Computed properties of Ta4Nb7 (P-1)

The starting structure is a guess, made by putting other elements into another crystal's structure, and relaxing or resizing it with learned potentials.

We optimised the atoms and lattice with plane-wave r2SCAN in VASP, keeping the symmetry. For comparison we relaxed it with PBEsol (VASP) and the machine-learned potential PET-MAD-S 1.6.

Computing times, on virtual CPUs of a shared Intel Xeon server
Method | k-points | One run
r2SCAN (VASP) | 11×5×3 | not given
r2SCAN (GPAW) | 11×5×3 | 9.2 min on 8 CPUs
PBEsol (VASP) | 11×5×3 | not given
PET-MAD-S 1.6 | n/a | under 1 s on 1 CPU
One run is the wall time to compute the 11-atom cell from scratch, at fixed geometry with those k-points, plus any analysis of its bands, orbitals and charges, which differs between methods.

The density of states is a broadened average over interpolated bands, and can be 20% or more from the value at the Fermi level itself. The k-mesh alone can make changes of about 3% in the density of states, so its trend here is hardly resolved.

The crystal is triclinic (P-1). Its primitive cell in POSCAR format:
Ta4Nb7
1.0
-2.8695 0.0001 0.0001
0.9647 -7.1238 -0.0162
0.9588 0.4975 9.7087
Nb Ta
7 4
Direct
0 0 0
0.2902 0.4548 0.3631
0.7098 0.5452 0.6369
0.369 0.2729 0.8178
0.631 0.7271 0.1822
0.4486 0.0917 0.273
0.5514 0.9083 0.727
0.0991 0.819 0.4545
0.9009 0.181 0.5455
0.1871 0.6361 0.9093
0.8129 0.3639 0.0907

Method | Formation energy (eV/atom) | Volume per atom (Å³) | Bulk modulus (GPa) | Density of states within 0.4 eV of E_F (states/eV per atom)
r2SCAN | 0.001 | 18.04 | n/a | 1.36
PBEsol | 0.000 | 17.55 | n/a | 1.39
PET-MAD-S 1.6 | −0.003 | 18.24 | 114 | n/a

It has no band gap in r2SCAN, and the states at the Fermi level are mainly Nb d and Ta d.

At 0 K, PET-MAD-S 1.6 finds no imaginary vibration in a supercell of 44 atoms.